Relaxed surfaces of CoTe3 (Pnnm)

Miller indices refer to the conventional cell with roughly a = 5.2 Å, b = 6.2 Å, c = 11.6 Å. A slab's termination, or an adsorbate's site, needn't be the most stable one. Unless it was free, the lattice is the bulk crystal's, which may come from another functional.

A (001) slab (4 Co and 12 Te atoms), relaxed in RPBE with the first 5 atoms held:
16
Lattice="5.3802 0 0 0 6.4141 0 0 0 24.0501" pbc="T T F"
Te 1.219 2.36 11.037
Te 4.161 4.054 11.037
Te 3.838 0.877 13.013
Co 2.69 3.207 13.025
Te 1.542 5.537 13.013
Te 1.096 2.21 7.134
Te 4.284 4.204 7.134
Co 0 0 7.629
Co 2.69 3.207 9.039
Te 3.805 0.938 9.168
Te 1.575 5.476 9.168
Co 0 0 14.848
Te 1.152 2.341 14.943
Te 4.228 4.073 14.943
Te 3.944 0.684 16.923
Te 1.437 5.73 16.923

A (001) slab with CO2H added as an adsorbate (1 C, 4 Co, 1 H, 2 O and 12 Te atoms), relaxed in RPBE with the first 10 atoms held:
20
Lattice="5.3802 0 0 0 6.4141 0 0 0 24.0501" pbc="T T F"
Te 3.944 0.684 5.877
Te 1.437 5.73 5.877
Te 1.152 2.341 7.857
Te 4.228 4.073 7.857
Co 0 0 7.952
Te 3.838 0.877 9.787
Co 2.69 3.207 9.775
Te 1.542 5.537 9.787
Te 1.219 2.36 11.763
Te 4.161 4.054 11.763
Te 3.833 0.928 13.726
Co 2.689 3.193 13.747
Te 1.612 5.516 13.742
Co 5.341 0.025 15.431
Te 1.112 2.307 15.652
Te 4.246 4.097 15.664
C 4.701 0.277 17.198
O 3.456 0.763 17.463
O 0.101 6.344 18.077
H 3.326 0.741 18.437

A (001) slab with CO2H added as an adsorbate (1 C, 4 Co, 1 H, 2 O and 12 Te atoms), relaxed in RPBE with the first 10 atoms held:
20
Lattice="5.3802 0 0 0 6.4141 0 0 0 24.0501" pbc="T T F"
Te 3.944 0.684 5.877
Te 1.437 5.73 5.877
Te 1.152 2.341 7.857
Te 4.228 4.073 7.857
Co 0 0 7.952
Te 3.838 0.877 9.787
Co 2.69 3.207 9.775
Te 1.542 5.537 9.787
Te 1.219 2.36 11.763
Te 4.161 4.054 11.763
Te 3.848 0.873 13.704
Te 1.535 5.543 13.704
Co 2.691 3.207 13.773
Co 0.001 0.001 15.537
Te 1.152 2.361 15.681
Te 4.233 4.054 15.677
O 4.404 0.526 17.287
O 0.964 5.894 17.301
C 5.37 0.004 17.937
H 5.362 0.006 19.043
